Relaxed structures: Fm-3m CaSe(100) on Fm-3m KBr(100)

5 cells of CaSe(100) on 4 of KBr(100), with [031] along [011]; the film is strained by −1.1% and −1.1% in the plane and +0.6% along its normal. The learned potential PET-MAD placed the film on the substrate, for up to three pairs of terminations. DFT then relaxed up to 6 Å on each side of the interface, with the rest of the substrate held and the rest of the film rigid, and the same atoms of each slab alone.

The interface (24 Br, 35 Ca, 24 K and 35 Se atoms), relaxed in r2SCAN+rVV10:
118
Lattice="9.2563 0 0 0 9.2563 0 0 0 51.2" pbc="T T F"
K 2.315 2.314 6.78
K 6.943 2.314 6.78
Br 0 4.626 6.763
Br 4.628 4.626 6.763
K 2.315 6.942 6.78
K 6.943 6.942 6.78
Br 0 9.254 6.763
Br 4.628 9.254 6.763
K 0.012 0.008 10.034
K 4.64 0.008 10.034
Br 2.309 2.313 10.044
Br 6.938 2.313 10.044
K 0.012 4.636 10.034
K 4.64 4.636 10.034
Br 2.309 6.941 10.044
Br 6.938 6.941 10.044
Br 0 0 13.314
Br 4.628 0 13.314
K 2.314 2.314 13.314
K 6.942 2.314 13.314
Br 0 4.628 13.314
Br 4.628 4.628 13.314
K 2.314 6.942 13.314
K 6.942 6.942 13.314
K 0 0 16.587
K 4.628 0 16.587
Br 2.314 2.314 16.587
Br 6.942 2.314 16.587
K 0 4.628 16.587
K 4.628 4.628 16.587
Br 2.314 6.942 16.587
Br 6.942 6.942 16.587
Br 4.618 0.052 19.849
Br 4.606 4.647 19.845
K 2.303 6.978 19.817
K 6.932 6.977 19.803
Br 9.244 0.067 19.872
K 2.315 2.338 19.902
K 6.917 2.358 19.909
Br 9.249 4.632 19.857
Br 6.918 7.072 22.949
Br 2.29 6.922 22.986
K 0.058 0.023 23.133
K 4.691 0.053 23.129
K 4.535 4.723 23.121
K 9.18 4.681 23.106
Br 2.365 2.244 23.33
Br 6.85 2.524 23.298
Se 5.467 0.61 26.505
Ca 2.693 1.639 26.484
Se 9.207 2.521 26.544
Ca 6.463 3.378 26.517
Se 3.687 4.4 26.495
Se 7.383 6.173 26.592
Se 1.762 8.114 26.57
Ca 4.575 7.132 26.698
Ca 0.91 5.328 26.754
Ca 8.239 8.966 26.769
Ca 5.473 0.67 29.527
Se 2.722 1.606 29.515
Ca 9.208 2.516 29.529
Se 6.43 3.418 29.519
Ca 3.675 4.351 29.524
Ca 7.351 6.185 29.548
Ca 1.802 8.1 29.543
Se 0.896 5.298 29.591
Se 4.574 7.139 29.57
Se 8.259 8.991 29.597
Se 5.502 0.661 32.512
Ca 2.725 1.586 32.512
Se 9.205 2.512 32.512
Ca 6.428 3.438 32.512
Se 3.651 4.363 32.512
Ca 0.874 5.289 32.512
Se 7.353 6.215 32.512
Ca 4.577 7.14 32.512
Se 1.8 8.066 32.512
Ca 8.279 8.991 32.512
Ca 5.502 0.661 35.49
Se 2.725 1.586 35.49
Ca 9.205 2.512 35.49
Se 6.428 3.438 35.49
Ca 3.651 4.363 35.49
Se 0.874 5.289 35.49
Ca 7.353 6.215 35.49
Se 4.577 7.14 35.49
Ca 1.8 8.066 35.49
Se 8.279 8.991 35.49
Se 5.502 0.661 38.469
Ca 2.725 1.586 38.469
Se 9.205 2.512 38.469
Ca 6.428 3.438 38.469
Se 3.651 4.363 38.469
Ca 0.874 5.289 38.469
Se 7.353 6.215 38.469
Ca 4.577 7.14 38.469
Se 1.8 8.066 38.469
Ca 8.279 8.991 38.469
Se 2.727 1.586 41.418
Se 6.43 3.438 41.418
Se 0.876 5.289 41.418
Se 4.579 7.14 41.418
Se 8.281 8.992 41.418
Ca 5.508 0.662 41.455
Ca 9.211 2.513 41.455
Ca 3.657 4.365 41.455
Ca 7.36 6.216 41.455
Ca 1.806 8.067 41.455
Ca 2.73 1.586 44.323
Ca 6.432 3.437 44.323
Ca 0.879 5.288 44.323
Ca 4.581 7.14 44.323
Ca 8.284 8.991 44.323
Se 5.507 0.66 44.442
Se 9.209 2.511 44.442
Se 3.655 4.363 44.442
Se 7.358 6.214 44.442
Se 1.804 8.065 44.442

The strained slab of Fm-3m CaSe(100) alone (35 Ca and 35 Se atoms), relaxed in r2SCAN+rVV10:
70
Lattice="9.2563 0 0 0 9.2563 0 0 0 32" pbc="T T F"
Se 5.505 0.667 7.054
Se 9.208 2.517 7.051
Se 3.652 4.37 7.051
Se 7.358 6.222 7.051
Se 1.801 8.071 7.051
Ca 2.729 1.592 7.17
Ca 6.431 3.444 7.168
Ca 0.876 5.294 7.17
Ca 4.58 7.146 7.169
Ca 8.283 8.997 7.168
Ca 5.505 0.668 10.029
Ca 9.206 2.517 10.03
Ca 3.652 4.37 10.031
Ca 7.356 6.22 10.031
Ca 1.801 8.071 10.032
Se 2.724 1.592 10.072
Se 6.429 3.444 10.072
Se 0.874 5.296 10.071
Se 4.577 7.147 10.072
Se 8.28 8.996 10.071
Se 5.502 0.668 13.02
Ca 2.725 1.594 13.02
Se 9.204 2.519 13.02
Ca 6.428 3.445 13.02
Se 3.651 4.371 13.02
Ca 0.874 5.296 13.02
Se 7.353 6.222 13.02
Ca 4.576 7.148 13.02
Se 1.799 8.073 13.02
Ca 8.279 8.999 13.02
Ca 5.502 0.668 15.998
Se 2.725 1.594 15.998
Ca 9.204 2.519 15.998
Se 6.428 3.445 15.998
Ca 3.651 4.371 15.998
Se 0.874 5.296 15.998
Ca 7.353 6.222 15.998
Se 4.576 7.148 15.998
Ca 1.799 8.073 15.998
Se 8.279 8.999 15.998
Se 5.502 0.668 18.976
Ca 2.725 1.594 18.976
Se 9.204 2.519 18.976
Ca 6.428 3.445 18.976
Se 3.651 4.371 18.976
Ca 0.874 5.296 18.976
Se 7.353 6.222 18.976
Ca 4.576 7.148 18.976
Se 1.799 8.073 18.976
Ca 8.279 8.999 18.976
Se 2.727 1.594 21.925
Se 6.43 3.445 21.925
Se 0.876 5.296 21.925
Se 4.578 7.148 21.925
Se 8.281 8.999 21.925
Ca 5.508 0.669 21.963
Ca 9.21 2.521 21.963
Ca 3.657 4.372 21.963
Ca 7.359 6.223 21.963
Ca 1.806 8.075 21.963
Ca 2.73 1.593 24.831
Ca 6.432 3.445 24.831
Ca 0.878 5.296 24.831
Ca 4.581 7.147 24.831
Ca 8.283 8.998 24.831
Se 5.506 0.668 24.949
Se 9.209 2.519 24.949
Se 3.655 4.37 24.949
Se 7.358 6.222 24.949
Se 1.804 8.073 24.949
